Relaxed structures: CuAu(101) on TiO2(110) (rutile structure)

The metal film is strained to fit the substrate, and the learned potential PET-MAD placed it. DFT then relaxed the substrate's upper half and the film's two nearest planes, with the rest of the film rigid.

The interface (24 Au, 24 Cu, 48 O and 24 Ti atoms), relaxed in r2SCAN+rVV10:
120
Lattice="-6.4818 2.9518 0 -6.4818 -8.8555 0 0 0 28.7677" pbc="T T F"
O -9.721 -5.894 5.5
O -9.721 -2.942 5.5
O -3.239 -2.942 5.5
O -3.239 0.01 5.5
Ti -9.721 -7.364 6.58
O -7.681 -7.371 6.554
O -11.76 -4.42 6.556
Ti -9.721 -4.412 6.58
O -7.681 -4.42 6.554
O -5.279 -4.42 6.556
Ti -3.239 -4.412 6.58
O -7.681 -1.468 6.554
O -5.279 -1.468 6.556
Ti -3.239 -1.46 6.58
O -1.199 -1.468 6.554
O -5.279 1.484 6.556
Ti -6.48 -8.854 6.844
Ti -6.48 -5.902 6.844
Ti -6.48 -2.95 6.844
Ti -6.48 0.002 6.844
O -9.721 -5.902 8.021
O -9.721 -2.95 8.021
O -3.239 -2.95 8.021
O -3.239 0.001 8.021
O -6.481 -8.854 8.69
O -6.481 -5.902 8.69
O -6.481 -2.95 8.69
O -6.481 0.002 8.69
O -8.454 -7.38 9.963
Ti -6.482 -7.38 9.963
Ti -9.723 -5.904 9.963
O -10.991 -4.428 9.963
O -8.454 -4.428 9.963
Ti -6.482 -4.428 9.963
O -4.509 -4.428 9.963
Ti -9.723 -2.952 9.963
Ti -3.241 -2.952 9.963
O -8.454 -1.476 9.963
Ti -6.482 -1.476 9.963
O -4.509 -1.476 9.963
O -1.972 -1.476 9.963
Ti -3.241 0 9.963
Ti -6.482 1.476 9.963
O -4.509 1.476 9.963
O -6.475 -8.847 11.297
O -6.485 -5.905 11.296
O -6.485 -2.958 11.295
O -6.479 0.01 11.294
O -9.717 -5.896 11.976
O -9.733 -2.959 11.976
O -3.236 -2.949 11.966
O -3.225 0.014 11.973
Ti -6.484 -8.848 13.124
Ti -6.475 -5.898 13.122
Ti -6.465 -2.944 13.135
Ti -6.484 0.005 13.135
Ti -9.728 -7.352 13.31
Ti -9.709 -4.41 13.3
Ti -3.229 -4.408 13.284
O -7.698 -1.461 13.346
O -5.251 -1.474 13.331
Ti -3.24 -1.453 13.266
O -7.713 -7.376 13.417
O -11.729 -4.408 13.429
O -7.691 -4.437 13.419
O -5.236 -4.436 13.376
O -1.237 -1.45 13.37
O -5.264 1.503 13.405
O -9.734 -5.894 14.469
O -9.584 -2.912 14.511
O -3.231 -2.941 14.487
O -3.362 -0.02 14.508
Cu -8.728 -2.546 16.318
Cu -4.241 -0.356 16.287
Cu -3.269 -2.936 16.394
Au -6.003 -2.672 16.433
Au -6.914 -0.183 16.434
Cu -6.481 -7.347 16.507
Cu -7.578 -4.891 16.504
Au -1.49 -0.673 16.549
Cu -5.405 2.002 16.498
Au -4.958 -5.141 16.557
Au -9.062 -7.055 16.687
Au -10.327 -4.669 16.686
Au -3.428 -1.543 18.632
Au -8.812 -1.034 18.624
Au -7.734 -3.468 18.721
Au -4.498 0.902 18.713
Au -6.652 -5.945 18.78
Au -12.069 -5.482 18.781
Cu -5.027 -3.708 18.754
Cu -10.436 -3.208 18.797
Cu -6.122 -1.292 18.758
Cu -1.822 0.633 18.837
Cu -7.218 1.127 18.787
Cu -9.369 -5.704 18.857
Cu -5.544 -6.939 20.979
Au -8.245 -6.693 20.98
Cu -10.945 -6.447 20.979
Au -3.923 -4.726 20.98
Cu -6.624 -4.48 20.979
Au -9.325 -4.234 20.98
Cu -2.303 -2.512 20.979
Au -5.004 -2.266 20.98
Cu -7.705 -2.02 20.979
Au -0.682 -0.298 20.98
Cu -3.383 -0.052 20.979
Au -6.084 0.194 20.98
Cu -7.244 -7.714 23.195
Au -5.624 -5.5 23.195
Cu -8.324 -5.254 23.195
Au -11.025 -5.008 23.195
Cu -4.003 -3.286 23.195
Au -6.704 -3.04 23.195
Cu -9.405 -2.794 23.195
Au -2.383 -1.072 23.195
Cu -5.083 -0.826 23.195
Au -7.784 -0.58 23.195
Au -3.463 1.388 23.195
Cu -6.164 1.634 23.195

The strained film alone (24 Au and 24 Cu atoms), relaxed in r2SCAN+rVV10:
48
Lattice="-6.4818 2.9518 0 -6.4818 -8.8555 0 0 0 28.7677" pbc="T T F"
Au -9.311 -7.152 16.485
Au -5 -5.186 16.468
Au -10.4 -4.696 16.483
Au -6.073 -2.723 16.466
Au -1.754 -0.758 16.471
Au -7.175 -0.273 16.464
Cu -6.664 -7.428 16.579
Cu -7.743 -4.972 16.577
Cu -3.41 -3.011 16.567
Cu -8.828 -2.506 16.581
Cu -4.519 -0.544 16.583
Cu -5.599 1.915 16.581
Cu -9.292 -5.681 18.726
Cu -4.972 -3.717 18.717
Cu -10.37 -3.224 18.716
Cu -6.051 -1.254 18.714
Cu -1.733 0.714 18.725
Cu -7.138 1.203 18.724
Au -6.585 -5.926 18.775
Au -11.991 -5.437 18.775
Au -7.665 -3.466 18.767
Au -3.356 -1.505 18.761
Au -8.751 -1.01 18.776
Au -4.434 0.956 18.772
Cu -5.544 -6.939 20.979
Au -8.245 -6.693 20.98
Cu -10.945 -6.447 20.979
Au -3.923 -4.726 20.98
Cu -6.624 -4.48 20.979
Au -9.325 -4.234 20.98
Cu -2.303 -2.512 20.979
Au -5.004 -2.266 20.98
Cu -7.705 -2.02 20.979
Au -0.682 -0.298 20.98
Cu -3.383 -0.052 20.979
Au -6.084 0.194 20.98
Cu -7.244 -7.714 23.195
Au -5.624 -5.5 23.195
Cu -8.324 -5.254 23.195
Au -11.025 -5.008 23.195
Cu -4.003 -3.286 23.195
Au -6.704 -3.04 23.195
Cu -9.405 -2.794 23.195
Au -2.383 -1.072 23.195
Cu -5.083 -0.826 23.195
Au -7.784 -0.58 23.195
Au -3.463 1.388 23.195
Cu -6.164 1.634 23.195

The substrate's slab alone (48 O and 24 Ti atoms), relaxed in r2SCAN+rVV10:
72
Lattice="-6.4818 2.9518 0 -6.4818 -8.8555 0 0 0 28.7677" pbc="T T F"
O -9.721 -5.894 5.5
O -9.721 -2.942 5.5
O -3.239 -2.942 5.5
O -3.239 0.01 5.5
Ti -9.721 -7.364 6.58
O -7.681 -7.371 6.554
O -11.76 -4.42 6.556
Ti -9.721 -4.412 6.58
O -7.681 -4.42 6.554
O -5.279 -4.42 6.556
Ti -3.239 -4.412 6.58
O -7.681 -1.468 6.554
O -5.279 -1.468 6.556
Ti -3.239 -1.46 6.58
O -1.199 -1.468 6.554
O -5.279 1.484 6.556
Ti -6.48 -8.854 6.844
Ti -6.48 -5.902 6.844
Ti -6.48 -2.95 6.844
Ti -6.48 0.002 6.844
O -9.721 -5.902 8.021
O -9.721 -2.95 8.021
O -3.239 -2.95 8.021
O -3.239 0.001 8.021
O -6.481 -8.854 8.69
O -6.481 -5.902 8.69
O -6.481 -2.95 8.69
O -6.481 0.002 8.69
O -8.454 -7.38 9.963
Ti -6.482 -7.38 9.963
Ti -9.723 -5.904 9.963
O -10.991 -4.428 9.963
O -8.454 -4.428 9.963
Ti -6.482 -4.428 9.963
O -4.509 -4.428 9.963
Ti -9.723 -2.952 9.963
Ti -3.241 -2.952 9.963
O -8.454 -1.476 9.963
Ti -6.482 -1.476 9.963
O -4.509 -1.476 9.963
O -1.972 -1.476 9.963
Ti -3.241 0 9.963
Ti -6.482 1.476 9.963
O -4.509 1.476 9.963
O -6.482 -8.854 11.236
O -6.482 -5.902 11.236
O -6.482 -2.95 11.236
O -6.482 0.001 11.236
O -9.722 -5.909 11.905
O -9.722 -2.957 11.905
O -3.24 -2.957 11.905
O -3.24 -0.005 11.905
Ti -6.481 -8.852 13.083
Ti -6.481 -5.9 13.083
Ti -6.481 -2.948 13.083
Ti -6.481 0.004 13.083
Ti -9.722 -7.361 13.346
Ti -9.722 -4.409 13.346
Ti -3.24 -4.409 13.346
Ti -3.24 -1.457 13.346
O -7.682 -7.376 13.371
O -11.761 -4.425 13.37
O -7.682 -4.425 13.371
O -5.279 -4.425 13.37
O -7.682 -1.473 13.371
O -5.279 -1.473 13.37
O -1.2 -1.473 13.371
O -5.279 1.479 13.37
O -9.722 -5.897 14.428
O -9.722 -2.945 14.428
O -3.24 -2.945 14.428
O -3.24 0.007 14.428

The strained film alone (24 Au and 24 Cu atoms), relaxed in r2SCAN+rVV10:
48
Lattice="-6.4818 2.9518 0 -6.4818 -8.8555 0 0 0 28.7677" pbc="T T F"
Au -9.31 -6.866 16.642
Au -4.988 -4.898 16.642
Au -10.39 -4.406 16.642
Au -6.069 -2.438 16.642
Au -1.748 -0.47 16.642
Au -7.149 0.021 16.642
Cu -6.66 -7.144 16.731
Cu -7.74 -4.685 16.731
Cu -3.419 -2.717 16.731
Cu -8.82 -2.225 16.731
Cu -4.499 -0.257 16.731
Cu -5.579 2.203 16.731
Cu -8.232 -7.872 18.885
Au -6.606 -5.658 18.935
Cu -9.312 -5.412 18.885
Au -12.008 -5.165 18.935
Cu -4.991 -3.444 18.885
Au -7.687 -3.198 18.935
Cu -10.393 -2.952 18.885
Au -3.366 -1.23 18.935
Cu -6.071 -0.984 18.885
Au -8.767 -0.738 18.935
Au -4.446 1.23 18.935
Cu -7.152 1.476 18.885
Cu -5.602 -6.686 21.144
Au -8.302 -6.44 21.144
Cu -11.003 -6.194 21.144
Au -3.981 -4.473 21.144
Cu -6.682 -4.227 21.144
Au -9.383 -3.981 21.144
Cu -2.361 -2.259 21.144
Au -5.062 -2.013 21.144
Cu -7.762 -1.767 21.144
Au -0.74 -0.045 21.144
Cu -3.441 0.201 21.144
Au -6.142 0.447 21.144
Cu -7.302 -7.461 23.36
Au -10.003 -7.215 23.36
Au -5.681 -5.247 23.36
Cu -8.382 -5.001 23.36
Au -11.083 -4.755 23.36
Cu -4.061 -3.033 23.36
Au -6.762 -2.787 23.36
Cu -9.463 -2.541 23.36
Au -2.44 -0.819 23.36
Cu -5.141 -0.573 23.36
Au -7.842 -0.327 23.36
Cu -6.222 1.887 23.36
